Relaxed structures from a DFT study of the gas-phase abstraction Rh(acac)3 + H → Rh(CH3C(O)CHC(CH2)O)(acac)2 + H2; acac: acetylacetonate

They can include metastable forms and fragments. Learned potentials proposed many of the starting structures.

A free molecule (15 C, 20 H, 6 O and 1 Rh atoms, doublet), relaxed in ωB97X-D3(BJ):
42
pbc="F F F"
Rh 0.03 -0.017 -0.095
C 1.68 -0.633 -3.918
H 1.252 -1.609 -4.159
H 2.337 -0.134 -4.633
C 1.363 -0.022 -2.655
O 0.583 -0.69 -1.885
C 1.934 1.245 -2.381
H 2.579 1.666 -3.153
C 1.752 2.015 -1.217
C 2.446 3.351 -1.096
H 3.025 3.607 -1.993
H 3.117 3.325 -0.224
H 1.693 4.131 -0.909
O 1.043 1.701 -0.213
C 3.048 -2.488 1.612
H 3.819 -2.323 0.844
H 3.302 -1.852 2.474
H 3.056 -3.542 1.921
C 1.709 -2.056 1.064
O 1.672 -0.847 0.679
C 0.651 -2.983 1.024
H 0.862 -3.985 1.396
C -0.651 -2.741 0.553
C -1.666 -3.86 0.583
H -2.003 -4.061 -0.445
H -1.263 -4.782 1.023
H -2.545 -3.531 1.158
O -1.099 -1.65 0.083
C -3.513 2.077 -1.185
H -4.015 1.259 -1.725
H -4.254 2.638 -0.6
H -3.062 2.739 -1.94
C -2.418 1.493 -0.325
O -1.522 0.874 -0.978
C -2.473 1.667 1.069
H -3.318 2.233 1.461
C -1.542 1.185 2.007
C -1.755 1.477 3.474
H -0.891 2.047 3.851
H -2.676 2.043 3.661
H -1.787 0.526 4.027
O -0.498 0.507 1.76
